Relaxed point defects in Li3Pr2B3O9 (P21/c)

Each is one defect in a periodic cell, named by the atoms that it adds and removes. Nearby atoms may have rearranged, and its site needn't be the most stable one. Unless it was free, the lattice is the bulk crystal's, which may come from another functional.

One interstitial H atom (B12HLi12O36Pr8, net moment 1 μB), relaxed in r2SCAN with the lattice free:
69
Lattice="-5.819 0.0143 -0.0235 -2.1287 0.0556 -8.6486 0.0346 -14.2577 0.0827" pbc="T T T"
Li -7.493 -4.641 -8.588
B -3.556 -6.849 -8.474
B -7.36 -11.811 -8.353
B -4.414 -11.655 -8.443
O -5.768 -3.586 -8.202
O -5.638 -1.204 -8.134
O -3.564 -5.602 -7.902
O -7.311 -13.069 -7.791
O -3.501 -7.981 -7.686
O -7.343 -10.695 -7.554
O -2.608 -2.454 -7.52
O -6.433 -7.188 -7.33
Pr -3.596 -14.179 -7.188
O -4.417 -11.766 -7.067
Pr -5.37 -9.408 -6.929
Li -5.467 -5.55 -6.75
Li -3.314 -4.098 -6.747
H -4.053 -2.126 -6.647
Li -6.426 -12.613 -6.065
Li -2.696 -11.133 -6.067
Pr -6.433 -2.284 -5.999
O -1.61 -4.696 -5.823
Pr -2.448 -7.146 -5.62
O -5.473 0.02 -5.606
O -3.427 -9.498 -5.387
O -4.566 -3.734 -5.306
O -2.52 -0.879 -5.258
O -4.57 -6.095 -5.056
O -2.566 -12.766 -4.967
O -6.346 -8.453 -4.856
O -6.123 -10.826 -4.762
B -4.526 -4.836 -4.497
B -2.507 -14.013 -4.381
B -1.626 -4.566 -4.445
Li -4.39 -11.857 -4.304
Li -3.511 -2.318 -4.334
B -5.401 -0.132 -4.24
B -6.263 -9.622 -4.125
B -3.382 -9.431 -4.011
O -1.778 -3.345 -3.846
O -1.54 -5.722 -3.684
O -5.331 -1.387 -3.683
O -5.369 -13.271 -3.353
O -3.319 -8.178 -3.44
O -3.375 -10.554 -3.223
O -4.475 -4.739 -3.128
O -2.47 -14.126 -3.008
Pr -5.442 -7.082 -2.866
O -6.275 -9.526 -2.748
Pr -1.421 -11.88 -2.599
Li -5.216 -3.032 -2.572
Li -1.617 -1.575 -2.485
Li -4.562 -10.16 -1.769
Li -2.454 -8.68 -1.727
Pr -2.535 -4.767 -1.606
O -3.461 -2.368 -1.581
Pr -4.331 -14.169 -1.328
O -1.488 -7.026 -1.198
O -5.279 -11.791 -1.077
O -0.555 -3.456 -1.069
O -4.417 -6.167 -0.811
O -0.64 -1.089 -0.77
O -4.413 -8.544 -0.676
O -2.369 -12.871 -0.54
O -2.151 -10.496 -0.415
B -0.559 -2.36 -0.251
B -3.522 -2.44 -0.203
B -4.38 -7.318 -0.055
Li -0.403 -9.468 0.029
